Relaxed surfaces of In4P2Te3 (Imm2)

Miller indices refer to the conventional cell with roughly a = 4.2 Å, b = 21.6 Å, c = 6.0 Å. A slab's termination, or an adsorbate's site, needn't be the most stable one. Unless it was free, the lattice is the bulk crystal's, which may come from another functional.

A (010) slab (8 In, 4 P and 6 Te atoms), relaxed in r2SCAN+rVV10 with the first 4 atoms held:
18
Lattice="6.0827 0 0 0 8.5422 0 0 0 23.0841" pbc="T T F"
P 4.542 0 11.505
P 4.542 4.271 11.505
In 3.099 2.136 11.587
In 3.099 6.407 11.587
Te 4.625 5.015 7.002
Te 4.625 7.798 7.002
Te 1.589 2.136 9.087
Te 1.784 6.407 9.166
In 5.943 4.38 9.357
In 5.943 8.434 9.357
In 0.087 0.124 13.474
In 0.087 4.147 13.474
P 1.434 6.407 13.547
P 1.625 2.136 13.649
In 3.333 6.407 15.176
Te 4.704 0.109 15.919
Te 4.704 4.162 15.919
In 2.328 2.136 16.342

A (110) slab (12 In, 6 P and 9 Te atoms), relaxed in r2SCAN+rVV10:
27
Lattice="6.0827 0 0 -3.0414 10.9421 0 0 0 26.1311" pbc="T T F"
Te 4.67 3.177 6.873
P -1.687 7.294 7.981
In -0.281 5.258 8.193
Te 1.317 0.605 8.297
In 3.006 2.671 9.028
In -0.489 9.248 8.976
P 1.607 4.726 9.79
In 3.148 6.726 10.13
Te 1.716 9.118 10.688
Te 4.762 1.997 11.194
In 0.127 4.34 11.855
P -1.473 6.306 12.234
In -0.071 8.378 12.797
Te -1.764 10.525 13.07
In 2.971 1.731 13.334
P 1.569 3.803 13.896
In 3.168 5.769 14.275
Te 1.72 8.111 14.938
Te 4.757 0.99 15.444
In 0.107 3.382 16.001
P -1.433 5.383 16.34
In -0.036 7.438 17.104
In 2.551 0.86 17.154
Te -1.727 9.503 17.836
In 2.761 4.85 17.936
P 1.356 2.814 18.15
Te 1.63 6.931 19.257

A (011) slab (12 In, 6 P and 9 Te atoms), relaxed in r2SCAN+rVV10 with the first 12 atoms held:
27
Lattice="4.2711 0 0 2.1356 11.1543 0 0 0 31.0094" pbc="T T F"
P 2.136 6.238 12.135
Te 2.136 1.984 13.022
In 2.136 8.579 13.133
In 2.136 4.522 14.041
P 4.271 9.052 14.499
In 2.136 0.358 15.221
Te 4.271 4.854 15.861
In 4.271 7.582 16.576
Te 4.271 1.03 16.945
P 2.136 7.896 17.987
Te 2.136 3.643 18.874
In 2.136 10.238 18.985
Te 2.107 0.463 7.096
In 2.138 5.82 7.83
In 2.138 2.939 8.331
P 4.274 7.218 8.5
In 4.272 9.766 9.18
Te 4.272 3.122 10.205
In 4.271 5.924 10.746
Te 2.134 10.406 10.946
In 2.135 6.208 19.956
P 4.271 10.695 20.188
In 2.135 1.924 21.021
Te 4.271 6.685 21.787
In 4.27 9.517 22.427
Te 4.27 1.651 22.96
P 2.135 10.35 23.642

A (150) slab (16 In, 8 P and 12 Te atoms), relaxed in r2SCAN+rVV10:
36
Lattice="6.0827 0 0 -3.0414 15.1388 0 0 0 26.4762" pbc="T T F"
Te 4.448 4.211 8.31
Te 1.215 8.171 8.322
Te -1.433 11.048 8.446
In -0.057 14.865 8.473
P 1.264 1.396 8.69
P 1.774 13.333 8.756
In 2.489 5.925 9.055
In 2.998 9.501 10.007
In 2.96 2.689 10.131
In 3.08 14.915 10.278
In 0.148 12.159 10.404
Te -1.372 7.563 11.316
Te 1.289 4.633 11.372
P 1.616 10.662 11.823
P -1.473 13.572 11.863
Te 4.726 1.548 12.022
In 2.962 6.178 13.047
In 0.124 9.128 13.188
In 3.165 12.036 13.289
In -0.079 14.986 13.429
Te 4.726 4.477 14.455
P 1.568 7.592 14.614
P -1.425 10.502 14.653
Te 1.289 1.392 15.104
Te 1.67 13.601 15.16
In 3.189 9.005 16.073
In 0.038 6.249 16.198
In 2.96 3.336 16.345
In -0.044 11.662 16.47
In 2.489 0.1 17.421
P -1.267 7.831 17.72
P 1.264 4.63 17.787
In 2.984 6.299 18.004
Te 1.608 10.116 18.03
Te 4.448 1.814 18.166
Te -1.827 12.993 18.154
